Crystal record: AgAuZnGeTe4 (I-4)

AgAuZnGeTe4 was built from Ag2ZnGeTe4 (I-4; itself a constructed crystal) by making a 1 + 1 superlattice of Ag and Au (001) planes.

r2SCAN: meta-GGA DFT (VASP), gave the structure
HSE06: hybrid DFT (VASP), at the r2SCAN geometry
PBEsol: plane-wave DFT (VASP), relaxed for itself
PET-OMat-S: machine-learned potential, relaxed for itself

Computing times, on virtual CPUs of a shared Intel Xeon server
Method | k-points | One run
r2SCAN (VASP) | 5×5×5 | not given
r2SCAN (GPAW) | 5×5×5 | 7.7 min on 8 CPUs
PBEsol (VASP) | 5×5×5 | not given
MS2 (VASP) | 5×5×5 | not given
HSE06 (VASP) | 3×3×3 | not given
PET-OMat-S | n/a | under 1 s on 1 CPU
One run is the wall time to compute the 8-atom cell from scratch, at fixed geometry with those k-points, plus any analysis of its bands, orbitals and charges, which differs between methods.

Spin-orbit coupling is left out of the properties listed below, though the crystal holds Te.

The crystal is tetragonal (I-4). Its primitive cell in extended XYZ format, in Å:
8
Lattice="6.3029 0 0 0 6.3029 0 -3.1514 3.1514 6.0795" pbc="T T T"
Zn 3.151 3.151 0
Ge 0 3.151 3.04
Au 0 0 0
Ag 3.151 6.303 3.04
Te 1.543 4.633 1.497
Te 1.482 7.911 4.582
Te 4.76 1.669 1.497
Te -1.482 4.695 4.582

Zn has 4 Te at 2.65 Å; Ag has 4 Te at 2.78 Å; Ge has 4 Te at 2.64 Å.

Method | Band gap (eV) | Formation energy (eV/atom) | Volume per atom (Å³) | Bulk modulus (GPa)
r2SCAN | 0.00 | −0.193 | 30.19 | n/a
HSE06 | 0.44 | n/a | n/a | n/a
PBEsol | 0.00 | −0.106 | 29.46 | n/a
PET-OMat-S | n/a | −0.176 | 31.24 | 43

It has no band gap in r2SCAN.

At 0 K, PET-OMat-S finds no imaginary vibration in a supercell of 64 atoms.